Relaxed structures: Pm-3m FeNi3(110) on F-43m BeS(110)

1 cell of FeNi3(110) on 1 of BeS(110), with [001] along [1-10]; the film is strained by −1.8% and −1.8% in the plane and +2.0% along its normal. The learned potential PET-MAD placed the film on the substrate, for up to three pairs of terminations. DFT then relaxed up to 6 Å on each side of the interface, with the rest of the substrate held and the rest of the film rigid, and the same atoms of each slab alone.

The interface (11 Be, 5 Fe, 15 Ni and 11 S atoms), relaxed in r2SCAN+rVV10:
42
Lattice="3.4399 0 0 0 4.8647 0 0 0 44.8" pbc="T T F"
S 1.717 3.59 7.22
Be 3.438 4.526 7.712
S 0.002 1.22 9.028
Be 1.722 2.434 8.97
S 1.72 3.641 10.726
Be 0.001 4.861 10.757
S 0 1.216 12.45
Be 1.72 2.432 12.45
Be 0 0 14.17
S 1.72 3.648 14.17
S 0 1.216 15.89
Be 1.72 2.432 15.89
Be 0 0 17.61
S 1.72 3.648 17.61
S 0 1.216 19.33
Be 1.72 2.432 19.33
S 1.719 3.662 21.025
Be 3.439 0.009 21.062
Be 1.718 2.413 22.689
S 3.438 1.232 22.794
S 1.718 3.683 24.367
Be 3.437 0.061 24.597
Fe 1.712 2.338 26.257
Ni 1.712 4.817 26.251
Ni 3.432 1.152 27.433
Ni 3.432 3.572 27.493
Ni 1.711 2.358 28.726
Fe 1.711 4.8 28.711
Ni 3.431 1.151 29.989
Ni 3.431 3.581 29.989
Fe 1.711 2.366 31.239
Ni 1.711 4.803 31.238
Ni 3.431 1.153 32.49
Ni 3.431 3.586 32.49
Ni 1.711 2.37 33.754
Fe 1.711 4.802 33.754
Ni 3.431 1.153 35.018
Ni 3.431 3.586 35.018
Fe 1.711 2.37 36.282
Ni 1.711 4.802 36.282
Ni 3.431 1.153 37.547
Ni 3.431 3.586 37.547

The slab of F-43m BeS(110) alone (11 Be and 11 S atoms), relaxed in r2SCAN+rVV10:
22
Lattice="3.4399 0 0 0 4.8647 0 0 0 30.72" pbc="T T F"
S 1.717 3.59 6.692
Be 3.438 4.526 7.183
Be 1.722 2.434 8.442
S 0.002 1.22 8.5
S 1.72 3.641 10.198
Be 0.001 4.861 10.228
S 0 1.216 11.921
Be 1.72 2.432 11.921
Be 0 0 13.641
S 1.72 3.648 13.641
S 0 1.216 15.361
Be 1.72 2.432 15.361
Be 0 0 17.081
S 1.72 3.648 17.081
S 0 1.216 18.801
Be 1.72 2.432 18.801
S 1.72 3.639 20.525
Be 0 4.861 20.501
S 0 1.22 22.232
Be 1.72 2.436 22.296
Be 0 4.545 23.57
S 1.72 3.599 24.039

The strained slab of Pm-3m FeNi3(110) alone (5 Fe and 15 Ni atoms), relaxed in r2SCAN+rVV10:
20
Lattice="3.4399 0 0 0 4.8647 0 0 0 25.6" pbc="T T F"
Fe 1.711 2.372 7.21
Ni 1.711 4.804 7.238
Ni 3.431 1.16 8.351
Ni 3.431 3.583 8.351
Ni 1.711 2.371 9.644
Fe 1.711 4.803 9.66
Ni 3.431 1.155 10.914
Ni 3.431 3.586 10.914
Fe 1.711 2.371 12.177
Ni 1.711 4.803 12.175
Ni 3.43 1.154 13.432
Ni 3.43 3.586 13.432
Ni 1.71 2.37 14.696
Fe 1.71 4.803 14.696
Ni 3.43 1.154 15.961
Ni 3.43 3.586 15.961
Fe 1.71 2.37 17.225
Ni 1.71 4.803 17.225
Ni 3.43 1.154 18.489
Ni 3.43 3.586 18.489

The interface (11 Be, 5 Fe, 15 Ni and 11 S atoms), relaxed in r2SCAN+rVV10:
42
Lattice="3.4399 0 0 0 4.8647 0 0 0 44.8" pbc="T T F"
S 1.717 3.59 7.228
Be 3.438 4.526 7.719
S 0.002 1.22 9.036
Be 1.722 2.434 8.978
S 1.72 3.641 10.733
Be 0.001 4.861 10.764
S 0 1.216 12.457
Be 1.72 2.432 12.457
Be 0 0 14.177
S 1.72 3.648 14.177
S 0 1.216 15.897
Be 1.72 2.432 15.897
Be 0 0 17.617
S 1.72 3.648 17.617
S 0 1.216 19.337
Be 1.72 2.432 19.337
S 1.719 3.657 21.041
Be 3.439 0.005 21.068
Be 1.718 2.408 22.712
S 3.438 1.224 22.8
S 1.718 3.649 24.423
Be 3.437 0.045 24.573
Ni 1.713 2.404 26.238
Ni 1.713 4.827 26.256
Fe 3.433 1.184 27.384
Ni 3.433 3.609 27.505
Ni 1.713 2.381 28.709
Ni 1.713 4.839 28.704
Ni 3.432 1.18 29.965
Fe 3.432 3.614 29.952
Ni 1.712 2.398 31.213
Ni 1.712 4.832 31.212
Fe 3.432 1.183 32.461
Ni 3.432 3.616 32.461
Ni 1.712 2.4 33.725
Ni 1.712 4.832 33.725
Ni 3.432 1.183 34.989
Fe 3.432 3.616 34.989
Ni 1.712 2.4 36.254
Ni 1.712 4.832 36.254
Fe 3.432 1.183 37.518
Ni 3.432 3.616 37.518

The strained slab of Pm-3m FeNi3(110) alone (5 Fe and 15 Ni atoms), relaxed in r2SCAN+rVV10:
20
Lattice="3.4399 0 0 0 4.8647 0 0 0 25.6" pbc="T T F"
Ni 1.712 2.397 7.222
Ni 1.712 4.837 7.222
Fe 3.432 1.184 8.353
Ni 3.432 3.616 8.392
Ni 1.712 2.397 9.664
Ni 1.712 4.836 9.664
Ni 3.432 1.184 10.916
Fe 3.432 3.616 10.903
Ni 1.712 2.402 12.172
Ni 1.712 4.83 12.172
Fe 3.432 1.184 13.432
Ni 3.432 3.616 13.432
Ni 1.712 2.4 14.696
Ni 1.712 4.833 14.696
Ni 3.432 1.184 15.961
Fe 3.432 3.616 15.961
Ni 1.712 2.4 17.225
Ni 1.712 4.833 17.225
Fe 3.432 1.184 18.489
Ni 3.432 3.616 18.489
